Relaxed structures from a DFT study of an adlayer of NH on Ni(111)

They can include metastable forms and reference structures, such as a clean host or a free molecule. Learned potentials proposed many of the starting structures, and made any amorphous part.

A slab (H9N9Ni64, net moment 30.5 μB), relaxed in rev-vdW-DF2 with the first 32 atoms held:
82
Lattice="9.8909 0 0 -4.9455 8.5658 0 0 0 22.5" pbc="T T F"
Ni 0 0 6
Ni 2.473 0 6
Ni 4.946 0 6
Ni 7.418 0 6
Ni -1.236 2.141 6
Ni 1.236 2.141 6
Ni 3.709 2.141 6
Ni 6.182 2.141 6
Ni -2.473 4.283 6
Ni 0 4.283 6
Ni 2.473 4.283 6
Ni 4.946 4.283 6
Ni -3.709 6.424 6
Ni -1.236 6.424 6
Ni 1.236 6.424 6
Ni 3.709 6.424 6
Ni 0 1.428 8.019
Ni 2.473 1.428 8.019
Ni 4.946 1.428 8.019
Ni 7.418 1.428 8.019
Ni -1.236 3.569 8.019
Ni 1.236 3.569 8.019
Ni 3.709 3.569 8.019
Ni 6.182 3.569 8.019
Ni -2.473 5.71 8.019
Ni 0 5.71 8.019
Ni 2.473 5.71 8.019
Ni 4.946 5.71 8.019
Ni -3.709 7.852 8.019
Ni -1.236 7.852 8.019
Ni 1.236 7.852 8.019
Ni 3.709 7.852 8.019
Ni 1.229 0.716 10.048
Ni 3.723 0.716 10.047
Ni -0.004 2.84 10.022
Ni 2.476 2.843 10.011
Ni 4.956 2.839 10.022
Ni 7.421 2.834 10.033
Ni -1.238 5.016 10.001
Ni 1.244 5.019 10.007
Ni 3.709 5.018 10.006
Ni 6.191 5.016 10
Ni -2.469 7.125 10.038
Ni 6.195 0.707 10.06
Ni 8.649 0.708 10.061
Ni 2.477 7.123 10.084
Ni 0.002 7.151 10.075
Ni 4.951 7.151 10.073
Ni -0.006 4.243 11.933
Ni 4.963 4.243 11.933
Ni -2.467 4.304 11.979
Ni 2.48 4.328 11.979
Ni -2.467 8.557 12.009
Ni 1.284 2.187 12.131
Ni 3.673 2.186 12.132
Ni 0.044 0.04 12.18
Ni 4.913 0.04 12.179
Ni -1.247 2.183 12.199
Ni 6.204 2.183 12.199
Ni 1.225 6.338 12.233
Ni 3.733 6.338 12.234
Ni -3.678 6.4 12.228
Ni -1.257 6.399 12.233
Ni 2.48 8.548 12.167
N 2.478 3.022 13.219
N -0.04 5.475 13.239
N 4.999 5.476 13.238
N 1.208 7.833 13.246
N 3.75 7.833 13.247
N 0.073 1.517 13.265
N 4.885 1.516 13.265
N 7.424 3.012 13.261
N -2.469 7.273 13.282
H 2.478 3.03 14.247
H 0.075 1.518 14.293
H 4.884 1.513 14.293
H 7.423 3.075 14.287
H -0.034 5.411 14.265
H 4.997 5.414 14.264
H -2.475 7.332 14.308
H 1.222 7.865 14.275
H 3.736 7.866 14.276

A slab (H9N9Ni64, net moment 30.7 μB), relaxed in rev-vdW-DF2 with the first 32 atoms held:
82
Lattice="9.8909 0 0 -4.9455 8.5658 0 0 0 22.5" pbc="T T F"
Ni 0 0 6
Ni 2.473 0 6
Ni 4.946 0 6
Ni 7.418 0 6
Ni -1.236 2.141 6
Ni 1.236 2.141 6
Ni 3.709 2.141 6
Ni 6.182 2.141 6
Ni -2.473 4.283 6
Ni 0 4.283 6
Ni 2.473 4.283 6
Ni 4.946 4.283 6
Ni -3.709 6.424 6
Ni -1.236 6.424 6
Ni 1.236 6.424 6
Ni 3.709 6.424 6
Ni 0 1.428 8.019
Ni 2.473 1.428 8.019
Ni 4.946 1.428 8.019
Ni 7.418 1.428 8.019
Ni -1.236 3.569 8.019
Ni 1.236 3.569 8.019
Ni 3.709 3.569 8.019
Ni 6.182 3.569 8.019
Ni -2.473 5.71 8.019
Ni 0 5.71 8.019
Ni 2.473 5.71 8.019
Ni 4.946 5.71 8.019
Ni -3.709 7.852 8.019
Ni -1.236 7.852 8.019
Ni 1.236 7.852 8.019
Ni 3.709 7.852 8.019
Ni 1.234 0.703 10.049
Ni 3.719 0.717 10.023
Ni 8.661 0.722 10.033
Ni 0.009 2.84 10.022
Ni 4.963 2.846 10.031
Ni 2.493 2.851 10.036
Ni -1.244 4.996 10.029
Ni 1.246 4.984 10.004
Ni 3.718 5.001 10.047
Ni 6.205 4.986 10.004
Ni -2.467 7.124 10.016
Ni 2.484 7.131 10.008
Ni 6.176 0.707 10.069
Ni 7.431 2.859 10.07
Ni 0 7.149 10.063
Ni 4.943 7.145 10.081
Ni -0.009 4.269 11.967
Ni 5.022 4.278 11.992
Ni -3.675 6.402 12.029
Ni 1.218 6.428 12.005
Ni -2.498 8.53 11.997
Ni 2.452 8.538 12.024
Ni 1.313 2.143 12.095
Ni 6.27 2.147 12.136
Ni -1.205 2.175 12.14
Ni 3.773 2.156 12.131
Ni 2.491 4.261 12.126
Ni -1.229 6.355 12.162
Ni 3.718 6.384 12.246
Ni -4.89 8.536 12.237
Ni 0.017 8.518 12.249
Ni -2.518 4.37 12.973
N 0.1 1.503 13.234
N 2.522 2.837 13.248
N 2.331 5.668 13.225
N -1.373 7.816 13.216
N 3.647 7.896 13.241
N 5.022 1.471 13.252
N 5.78 5.227 13.342
N 7.466 2.602 13.421
N -0.861 5.043 13.375
H -1.435 7.84 14.242
H 4.993 1.532 14.278
H 0.108 1.56 14.261
H 2.48 2.828 14.277
H -0.482 5.244 14.31
H 5.398 5.437 14.272
H 2.278 5.665 14.252
H 3.546 7.975 14.261
H 7.464 2.194 14.367

A slab (H9N9Ni64, net moment 31.1 μB), relaxed in rev-vdW-DF2 with the first 32 atoms held:
82
Lattice="9.8909 0 0 -4.9455 8.5658 0 0 0 22.5" pbc="T T F"
Ni 0 0 6
Ni 2.473 0 6
Ni 4.946 0 6
Ni 7.418 0 6
Ni -1.236 2.141 6
Ni 1.236 2.141 6
Ni 3.709 2.141 6
Ni 6.182 2.141 6
Ni -2.473 4.283 6
Ni 0 4.283 6
Ni 2.473 4.283 6
Ni 4.946 4.283 6
Ni -3.709 6.424 6
Ni -1.236 6.424 6
Ni 1.236 6.424 6
Ni 3.709 6.424 6
Ni 0 1.428 8.019
Ni 2.473 1.428 8.019
Ni 4.946 1.428 8.019
Ni 7.418 1.428 8.019
Ni -1.236 3.569 8.019
Ni 1.236 3.569 8.019
Ni 3.709 3.569 8.019
Ni 6.182 3.569 8.019
Ni -2.473 5.71 8.019
Ni 0 5.71 8.019
Ni 2.473 5.71 8.019
Ni 4.946 5.71 8.019
Ni -3.709 7.852 8.019
Ni -1.236 7.852 8.019
Ni 1.236 7.852 8.019
Ni 3.709 7.852 8.019
Ni 3.711 0.691 10.039
Ni 8.67 0.699 10.033
Ni 0.024 2.839 10.001
Ni 2.473 2.849 10.017
Ni 4.955 2.85 10.01
Ni 7.418 2.862 10.041
Ni -1.242 4.999 10.036
Ni 1.252 4.98 10
Ni 6.195 5.006 10.025
Ni -2.459 7.138 10.033
Ni 0.002 7.139 10.034
Ni 2.483 7.149 10.024
Ni 1.243 0.693 10.106
Ni 6.194 0.727 10.053
Ni 3.715 5.012 10.065
Ni 4.929 7.151 10.07
Ni 3.745 2.118 11.979
Ni -1.241 2.178 11.962
Ni 0.031 4.243 11.989
Ni 4.954 4.314 12.006
Ni 1.229 6.394 11.965
Ni 6.166 6.391 12.01
Ni 5.012 0.02 12.109
Ni 7.428 0.023 12.131
Ni 2.509 4.216 12.149
Ni 1.294 2.152 12.182
Ni 6.184 2.196 12.186
Ni -2.455 4.315 12.224
Ni -1.159 6.373 12.185
Ni -2.415 8.532 12.23
Ni 3.699 6.371 12.265
Ni 0.024 0.051 12.457
N 2.639 2.768 13.25
N 2.312 5.637 13.219
N 6.205 0.749 13.261
N -0.081 1.718 13.265
N 6.088 3.665 13.26
N -1.092 4.908 13.263
N -3.614 7.659 13.28
N -1.071 7.834 13.265
N 3.596 7.834 13.337
H 2.263 5.653 14.246
H 6.175 0.694 14.288
H -0.122 1.837 14.287
H 2.658 2.799 14.278
H 6.04 3.668 14.287
H -1.049 4.905 14.291
H -3.519 7.504 14.293
H -1.023 7.842 14.293
H 3.444 7.854 14.355

A slab (H9N9Ni64, net moment 30.7 μB), relaxed in rev-vdW-DF2 with the first 32 atoms held:
82
Lattice="9.8909 0 0 -4.9455 8.5658 0 0 0 22.5" pbc="T T F"
Ni 0 0 6
Ni 2.473 0 6
Ni 4.946 0 6
Ni 7.418 0 6
Ni -1.236 2.141 6
Ni 1.236 2.141 6
Ni 3.709 2.141 6
Ni 6.182 2.141 6
Ni -2.473 4.283 6
Ni 0 4.283 6
Ni 2.473 4.283 6
Ni 4.946 4.283 6
Ni -3.709 6.424 6
Ni -1.236 6.424 6
Ni 1.236 6.424 6
Ni 3.709 6.424 6
Ni 0 1.428 8.019
Ni 2.473 1.428 8.019
Ni 4.946 1.428 8.019
Ni 7.418 1.428 8.019
Ni -1.236 3.569 8.019
Ni 1.236 3.569 8.019
Ni 3.709 3.569 8.019
Ni 6.182 3.569 8.019
Ni -2.473 5.71 8.019
Ni 0 5.71 8.019
Ni 2.473 5.71 8.019
Ni 4.946 5.71 8.019
Ni -3.709 7.852 8.019
Ni -1.236 7.852 8.019
Ni 1.236 7.852 8.019
Ni 3.709 7.852 8.019
Ni 1.22 0.713 10.039
Ni 3.708 0.721 10.001
Ni 6.199 0.713 10.018
Ni 8.67 0.721 10.03
Ni 0.006 2.849 10.028
Ni 2.489 2.852 10.05
Ni 4.953 2.85 10.04
Ni -1.247 5.004 10.027
Ni 1.256 4.987 9.993
Ni 3.713 5.008 10.045
Ni 6.202 5.004 10.045
Ni -2.477 7.124 10.021
Ni -0.008 7.131 10.05
Ni 2.497 7.123 10.011
Ni 7.417 2.862 10.072
Ni 4.939 7.137 10.113
Ni 2.485 0.011 11.958
Ni 4.986 4.242 11.985
Ni 0.022 4.314 11.962
Ni 1.212 6.45 11.992
Ni 0.03 8.524 12.004
Ni 2.449 8.533 12
Ni 1.285 2.149 12.114
Ni -1.227 2.166 12.147
Ni 2.463 4.258 12.133
Ni 3.745 2.108 12.171
Ni 6.192 2.103 12.157
Ni -3.681 6.443 12.202
Ni 4.945 8.564 12.244
Ni -2.435 4.311 12.32
Ni -1.201 6.489 12.284
Ni 3.707 6.352 12.543
N 4.969 1.278 13.233
N 0.069 1.526 13.257
N 2.511 2.837 13.264
N 7.393 2.773 13.305
N -1.013 4.998 13.282
N 5.146 5.464 13.302
N 2.177 5.631 13.274
N -2.491 7.347 13.265
N 3.572 7.99 13.304
H 4.978 1.254 14.26
H 0.07 1.578 14.284
H 7.426 2.683 14.33
H 2.447 2.828 14.291
H -0.942 4.93 14.306
H 5.26 5.353 14.318
H 2.001 5.555 14.285
H -2.52 7.383 14.292
H 3.48 8.191 14.309

A slab (H10N10Ni64, net moment 30.9 μB), relaxed in rev-vdW-DF2 with the first 32 atoms held:
84
Lattice="9.8909 0 0 -4.9455 8.5658 0 0 0 22.5" pbc="T T F"
Ni 0 0 6
Ni 2.473 0 6
Ni 4.946 0 6
Ni 7.418 0 6
Ni -1.236 2.141 6
Ni 1.236 2.141 6
Ni 3.709 2.141 6
Ni 6.182 2.141 6
Ni -2.473 4.283 6
Ni 0 4.283 6
Ni 2.473 4.283 6
Ni 4.946 4.283 6
Ni -3.709 6.424 6
Ni -1.236 6.424 6
Ni 1.236 6.424 6
Ni 3.709 6.424 6
Ni 0 1.428 8.019
Ni 2.473 1.428 8.019
Ni 4.946 1.428 8.019
Ni 7.418 1.428 8.019
Ni -1.236 3.569 8.019
Ni 1.236 3.569 8.019
Ni 3.709 3.569 8.019
Ni 6.182 3.569 8.019
Ni -2.473 5.71 8.019
Ni 0 5.71 8.019
Ni 2.473 5.71 8.019
Ni 4.946 5.71 8.019
Ni -3.709 7.852 8.019
Ni -1.236 7.852 8.019
Ni 1.236 7.852 8.019
Ni 3.709 7.852 8.019
Ni 1.222 0.71 10.034
Ni 3.721 0.711 10.012
Ni 6.189 0.705 10.026
Ni 8.671 0.717 10.019
Ni 4.951 2.848 10.009
Ni -0.001 2.86 10.023
Ni 2.479 2.852 10.024
Ni -1.257 5.015 10.048
Ni 1.239 5.002 10.02
Ni 3.705 5.01 10.03
Ni 6.206 5.006 10.036
Ni -2.469 7.123 10.02
Ni 2.482 7.112 10.03
Ni 7.419 2.866 10.063
Ni -0.005 7.132 10.069
Ni 4.938 7.136 10.108
Ni 4.984 4.229 11.942
Ni -2.438 8.558 11.944
Ni -0.043 4.344 11.98
Ni 2.49 8.541 11.969
Ni -1.229 2.15 12.115
Ni 3.712 2.133 12.095
Ni 6.191 2.129 12.096
Ni 1.259 2.152 12.085
Ni 2.45 4.251 12.083
Ni -3.633 6.427 12.149
Ni 1.216 6.418 12.122
Ni 0.025 8.548 12.118
Ni -4.917 8.551 12.268
Ni -2.465 4.308 12.427
Ni 3.779 6.341 12.532
Ni -1.294 6.525 12.949
N 4.938 1.437 13.211
N 0.057 1.536 13.248
N 2.494 2.836 13.218
N 7.387 2.693 13.291
N 5.221 5.418 13.264
N 2.308 5.558 13.295
N 3.588 7.971 13.304
N -1.03 4.809 13.447
N 0.283 7.315 13.403
N -2.793 7.512 13.362
H 4.944 1.448 14.24
H 2.484 2.839 14.247
H 0.061 1.623 14.275
H 7.387 2.529 14.307
H 5.369 5.333 14.279
H 2.157 5.438 14.307
H 0.639 7.514 14.348
H -3.156 7.713 14.303
H 3.508 8.161 14.313
H -0.846 4.436 14.388

A slab (H10N10Ni64, net moment 30.8 μB), relaxed in rev-vdW-DF2 with the first 32 atoms held:
84
Lattice="9.8909 0 0 -4.9455 8.5658 0 0 0 22.5" pbc="T T F"
Ni 0 0 6
Ni 2.473 0 6
Ni 4.946 0 6
Ni 7.418 0 6
Ni -1.236 2.141 6
Ni 1.236 2.141 6
Ni 3.709 2.141 6
Ni 6.182 2.141 6
Ni -2.473 4.283 6
Ni 0 4.283 6
Ni 2.473 4.283 6
Ni 4.946 4.283 6
Ni -3.709 6.424 6
Ni -1.236 6.424 6
Ni 1.236 6.424 6
Ni 3.709 6.424 6
Ni 0 1.428 8.019
Ni 2.473 1.428 8.019
Ni 4.946 1.428 8.019
Ni 7.418 1.428 8.019
Ni -1.236 3.569 8.019
Ni 1.236 3.569 8.019
Ni 3.709 3.569 8.019
Ni 6.182 3.569 8.019
Ni -2.473 5.71 8.019
Ni 0 5.71 8.019
Ni 2.473 5.71 8.019
Ni 4.946 5.71 8.019
Ni -3.709 7.852 8.019
Ni -1.236 7.852 8.019
Ni 1.236 7.852 8.019
Ni 3.709 7.852 8.019
Ni 1.229 0.709 10.025
Ni 3.723 0.705 10.017
Ni 6.181 0.714 10.046
Ni 8.669 0.721 10.025
Ni 4.96 2.847 10.017
Ni -0.008 2.86 10.028
Ni 2.482 2.85 10.014
Ni -1.262 5.011 10.023
Ni 1.228 5.001 10.028
Ni 3.709 5.005 10.025
Ni 6.208 5.007 10.024
Ni -2.469 7.111 10.024
Ni 2.474 7.122 10.025
Ni 7.422 2.868 10.076
Ni -0.009 7.129 10.076
Ni 4.965 7.127 10.115
Ni 5.007 4.284 11.931
Ni -2.444 8.513 11.931
Ni 7.418 0 11.979
Ni -0.12 4.353 11.958
Ni 3.732 2.128 12.085
Ni -1.242 2.198 12.143
Ni 1.269 2.157 12.071
Ni 2.476 4.247 12.071
Ni 1.187 6.401 12.144
Ni 6.231 2.164 12.155
Ni 3.752 6.394 12.211
Ni -4.899 8.545 12.209
Ni 0.004 8.511 12.155
Ni -3.592 6.358 12.324
N 4.94 1.43 13.213
N 0.069 1.515 13.22
N 2.505 2.836 13.208
N 2.433 5.606 13.221
N 3.641 7.892 13.22
Ni 7.367 4.342 13.365
N 5.668 5.009 13.432
Ni -1.31 6.437 13.364
N -2.736 7.577 13.432
N 7.429 2.512 13.473
N 0.304 7.3 13.474
N -0.759 4.72 13.621
H 4.913 1.445 14.242
H 0.081 1.577 14.249
H 2.509 2.834 14.237
H 2.384 5.563 14.249
H 3.577 7.932 14.246
H 7.449 1.97 14.349
H 5.143 5.231 14.288
H 0.783 7.557 14.348
H -3.187 7.919 14.29
H -0.204 4.4 14.427

A slab (H10N10Ni64, net moment 31.6 μB), relaxed in rev-vdW-DF2 with the first 32 atoms held:
84
Lattice="9.8909 0 0 -4.9455 8.5658 0 0 0 22.5" pbc="T T F"
Ni 0 0 6
Ni 2.473 0 6
Ni 4.946 0 6
Ni 7.418 0 6
Ni -1.236 2.141 6
Ni 1.236 2.141 6
Ni 3.709 2.141 6
Ni 6.182 2.141 6
Ni -2.473 4.283 6
Ni 0 4.283 6
Ni 2.473 4.283 6
Ni 4.946 4.283 6
Ni -3.709 6.424 6
Ni -1.236 6.424 6
Ni 1.236 6.424 6
Ni 3.709 6.424 6
Ni 0 1.428 8.019
Ni 2.473 1.428 8.019
Ni 4.946 1.428 8.019
Ni 7.418 1.428 8.019
Ni -1.236 3.569 8.019
Ni 1.236 3.569 8.019
Ni 3.709 3.569 8.019
Ni 6.182 3.569 8.019
Ni -2.473 5.71 8.019
Ni 0 5.71 8.019
Ni 2.473 5.71 8.019
Ni 4.946 5.71 8.019
Ni -3.709 7.852 8.019
Ni -1.236 7.852 8.019
Ni 1.236 7.852 8.019
Ni 3.709 7.852 8.019
Ni 1.215 0.712 10.031
Ni 3.714 0.714 10.012
Ni 6.202 0.702 10.024
Ni 8.681 0.715 10.028
Ni 0.002 2.846 10.017
Ni 2.478 2.852 10.041
Ni 4.947 2.851 10.012
Ni 7.417 2.856 10.047
Ni -1.25 5.005 10.024
Ni 1.246 5 10.017
Ni 3.7 5.016 10.031
Ni 6.197 5.011 10.04
Ni -2.477 7.118 10.04
Ni -0.001 7.139 10.047
Ni 2.485 7.115 10.028
Ni 4.93 7.147 10.118
Ni 2.503 0.012 11.948
Ni 4.95 4.25 11.948
Ni -0.012 4.29 11.97
Ni 2.538 8.528 11.973
Ni 4.962 0.013 12.087
Ni 3.711 2.14 12.112
Ni 6.179 2.121 12.088
Ni 8.651 2.136 12.11
Ni 1.241 2.165 12.105
Ni 2.455 4.267 12.105
Ni 1.239 6.43 12.11
Ni -3.7 6.418 12.193
Ni 7.4 4.289 12.254
Ni -1.251 6.436 12.253
Ni 0.075 0.004 12.684
Ni 3.743 6.357 12.683
N 4.945 1.428 13.221
N 2.498 2.841 13.227
N 7.366 2.751 13.25
N 0.063 7.236 13.249
N 0.02 1.707 13.341
N -1.141 4.942 13.268
N 5.188 5.381 13.32
N 2.241 5.553 13.34
N -3.302 7.806 13.32
N 3.463 7.994 13.44
H 4.956 1.421 14.25
H 0.028 1.966 14.338
H 7.372 2.66 14.276
H 2.48 2.851 14.256
H -1.06 4.896 14.293
H 5.39 5.228 14.317
H 2.023 5.417 14.338
H 0.143 7.275 14.275
H -3.068 7.704 14.316
H 3.174 8.16 14.415

A slab (H10N10Ni64, net moment 30.7 μB), relaxed in rev-vdW-DF2 with the first 32 atoms held:
84
Lattice="9.8909 0 0 -4.9455 8.5658 0 0 0 22.5" pbc="T T F"
Ni 0 0 6
Ni 2.473 0 6
Ni 4.946 0 6
Ni 7.418 0 6
Ni -1.236 2.141 6
Ni 1.236 2.141 6
Ni 3.709 2.141 6
Ni 6.182 2.141 6
Ni -2.473 4.283 6
Ni 0 4.283 6
Ni 2.473 4.283 6
Ni 4.946 4.283 6
Ni -3.709 6.424 6
Ni -1.236 6.424 6
Ni 1.236 6.424 6
Ni 3.709 6.424 6
Ni 0 1.428 8.019
Ni 2.473 1.428 8.019
Ni 4.946 1.428 8.019
Ni 7.418 1.428 8.019
Ni -1.236 3.569 8.019
Ni 1.236 3.569 8.019
Ni 3.709 3.569 8.019
Ni 6.182 3.569 8.019
Ni -2.473 5.71 8.019
Ni 0 5.71 8.019
Ni 2.473 5.71 8.019
Ni 4.946 5.71 8.019
Ni -3.709 7.852 8.019
Ni -1.236 7.852 8.019
Ni 1.236 7.852 8.019
Ni 3.709 7.852 8.019
Ni 1.222 0.712 10.016
Ni 3.737 0.711 10.021
Ni -0.01 2.849 10.012
Ni 4.962 2.84 10.018
Ni 2.479 2.852 10.003
Ni -1.249 5.004 10.021
Ni 1.239 5.011 10.032
Ni 3.718 5.002 10.025
Ni 6.205 4.99 9.992
Ni -2.462 7.13 10.002
Ni 6.183 0.699 10.101
Ni 8.635 0.714 10.057
Ni 7.422 2.859 10.071
Ni 0.01 7.145 10.094
Ni 2.476 7.135 10.06
Ni 4.944 7.144 10.06
Ni 2.417 0.002 11.941
Ni -0.046 4.271 11.96
Ni 5.039 4.268 11.967
Ni -3.659 6.402 12.012
Ni -1.242 2.176 12.136
Ni 1.262 2.171 12.051
Ni 3.714 2.178 12.066
Ni 6.23 2.17 12.137
Ni 2.488 4.248 12.052
Ni -1.271 6.376 12.149
Ni 3.792 6.345 12.199
Ni 1.206 6.38 12.223
Ni -4.872 8.563 12.156
Ni 2.495 8.551 12.223
Ni 4.848 0.01 12.438
Ni -2.497 4.361 12.938
N 0.081 1.501 13.201
N 2.471 2.848 13.195
N 2.496 5.566 13.235
N -1.583 7.798 13.245
N 4.92 1.646 13.271
N 5.807 5.21 13.326
N 1.256 7.815 13.341
N 3.838 7.811 13.255
N 7.442 2.599 13.42
N -0.858 5.074 13.367
H 0.104 1.52 14.229
H 2.458 2.855 14.225
H 4.883 1.778 14.292
H -0.517 5.269 14.318
H 5.431 5.409 14.261
H 2.501 5.498 14.262
H -1.704 7.738 14.266
H 3.822 7.843 14.284
H 7.437 2.22 14.378
H 1.357 7.758 14.366

A slab (H11N11Ni64, net moment 30.2 μB), relaxed in rev-vdW-DF2 with the first 32 atoms held:
86
Lattice="9.8909 0 0 -4.9455 8.5658 0 0 0 22.5" pbc="T T F"
Ni 0 0 6
Ni 2.473 0 6
Ni 4.946 0 6
Ni 7.418 0 6
Ni -1.236 2.141 6
Ni 1.236 2.141 6
Ni 3.709 2.141 6
Ni 6.182 2.141 6
Ni -2.473 4.283 6
Ni 0 4.283 6
Ni 2.473 4.283 6
Ni 4.946 4.283 6
Ni -3.709 6.424 6
Ni -1.236 6.424 6
Ni 1.236 6.424 6
Ni 3.709 6.424 6
Ni 0 1.428 8.019
Ni 2.473 1.428 8.019
Ni 4.946 1.428 8.019
Ni 7.418 1.428 8.019
Ni -1.236 3.569 8.019
Ni 1.236 3.569 8.019
Ni 3.709 3.569 8.019
Ni 6.182 3.569 8.019
Ni -2.473 5.71 8.019
Ni 0 5.71 8.019
Ni 2.473 5.71 8.019
Ni 4.946 5.71 8.019
Ni -3.709 7.852 8.019
Ni -1.236 7.852 8.019
Ni 1.236 7.852 8.019
Ni 3.709 7.852 8.019
Ni 1.237 0.7 10.041
Ni 3.715 0.7 10.041
Ni -0.004 2.843 10.006
Ni 4.953 2.844 10.004
Ni 2.475 2.851 10.002
Ni 7.422 2.865 10.041
Ni -1.253 5.003 10.019
Ni 1.239 5.011 10.021
Ni 3.713 5.01 10.021
Ni 6.205 5.003 10.017
Ni -2.47 7.127 10.039
Ni 2.476 7.14 10.04
Ni 6.187 0.714 10.061
Ni 8.655 0.714 10.06
Ni 0.004 7.145 10.076
Ni 4.949 7.145 10.078
Ni -0.035 4.26 11.942
Ni 4.992 4.26 11.94
Ni -1.278 2.223 12.102
Ni 1.258 2.184 12.06
Ni 3.699 2.183 12.058
Ni 6.236 2.224 12.101
Ni 2.478 4.245 12.054
Ni -1.23 6.328 12.141
Ni 6.184 6.326 12.143
Ni -2.468 8.559 12.115
Ni 7.424 0.027 12.151
Ni 1.215 6.368 12.18
Ni 3.739 6.368 12.178
Ni 0.013 0.063 12.264
Ni 4.944 0.063 12.265
Ni -2.465 4.364 13.081
N 0.017 1.653 13.217
N 4.942 1.654 13.216
N 2.479 2.849 13.205
N 2.478 5.566 13.229
N -3.656 7.782 13.223
N -1.279 7.783 13.224
N 1.26 7.834 13.253
N 3.698 7.834 13.252
N 7.424 2.584 13.428
N 5.755 5.047 13.386
N -0.797 5.052 13.386
H 0.045 1.697 14.246
H 4.913 1.702 14.245
H 2.479 2.875 14.235
H 7.422 2.123 14.349
H -0.363 5.268 14.294
H 5.32 5.259 14.295
H 2.479 5.527 14.258
H -3.626 7.755 14.254
H -1.308 7.752 14.254
H 1.299 7.837 14.283
H 3.661 7.837 14.282

A slab (H11N11Ni64, net moment 29.8 μB), relaxed in rev-vdW-DF2 with the first 32 atoms held:
86
Lattice="9.8909 0 0 -4.9455 8.5658 0 0 0 22.5" pbc="T T F"
Ni 0 0 6
Ni 2.473 0 6
Ni 4.946 0 6
Ni 7.418 0 6
Ni -1.236 2.141 6
Ni 1.236 2.141 6
Ni 3.709 2.141 6
Ni 6.182 2.141 6
Ni -2.473 4.283 6
Ni 0 4.283 6
Ni 2.473 4.283 6
Ni 4.946 4.283 6
Ni -3.709 6.424 6
Ni -1.236 6.424 6
Ni 1.236 6.424 6
Ni 3.709 6.424 6
Ni 0 1.428 8.019
Ni 2.473 1.428 8.019
Ni 4.946 1.428 8.019
Ni 7.418 1.428 8.019
Ni -1.236 3.569 8.019
Ni 1.236 3.569 8.019
Ni 3.709 3.569 8.019
Ni 6.182 3.569 8.019
Ni -2.473 5.71 8.019
Ni 0 5.71 8.019
Ni 2.473 5.71 8.019
Ni 4.946 5.71 8.019
Ni -3.709 7.852 8.019
Ni -1.236 7.852 8.019
Ni 1.236 7.852 8.019
Ni 3.709 7.852 8.019
Ni 1.222 0.693 10.039
Ni 3.709 0.692 10
Ni 8.659 0.689 10.006
Ni 0.013 2.861 10.004
Ni 2.477 2.857 10.013
Ni 4.967 2.865 10.006
Ni 7.417 2.867 10.02
Ni -1.234 4.995 10.048
Ni 1.251 5 10.02
Ni 6.167 5.019 10.042
Ni -2.491 7.125 10.048
Ni -0.003 7.133 10.039
Ni 6.198 0.703 10.06
Ni 3.713 5.012 10.087
Ni 2.479 7.133 10.051
Ni 4.919 7.148 10.105
Ni -1.189 2.137 11.918
Ni 3.723 2.137 11.941
Ni 2.438 0.005 12.077
Ni 1.247 2.071 12.052
Ni -0.008 4.209 12.107
Ni 2.517 4.237 12.122
Ni -2.434 4.253 12.111
Ni 4.946 4.268 12.131
Ni 1.287 6.419 12.072
Ni 2.607 8.513 12.135
Ni 0.068 8.561 12.141
Ni 6.271 2.075 12.161
Ni -1.243 6.421 12.184
Ni 6.014 6.51 12.174
Ni -0.059 0.147 12.975
Ni 3.616 6.349 12.956
N 4.904 1.468 13.174
N 1.241 3.466 13.175
N 6.249 3.533 13.214
N 0.069 5.648 13.171
N -2.585 5.71 13.163
N -1.251 7.91 13.198
N 8.305 1.137 13.342
N 1.543 0.887 13.377
N 3.717 4.591 13.423
N 2.115 7.301 13.399
N 5.111 7.06 13.686
H 4.861 1.484 14.202
H 1.247 3.45 14.205
H 6.219 3.589 14.242
H -2.557 5.68 14.195
H 0.111 5.668 14.201
H -1.307 7.913 14.227
H 1.924 1.127 14.304
H 7.923 1.376 14.265
H 1.744 7.531 14.333
H 3.731 4.174 14.367
H 5.492 6.829 14.616
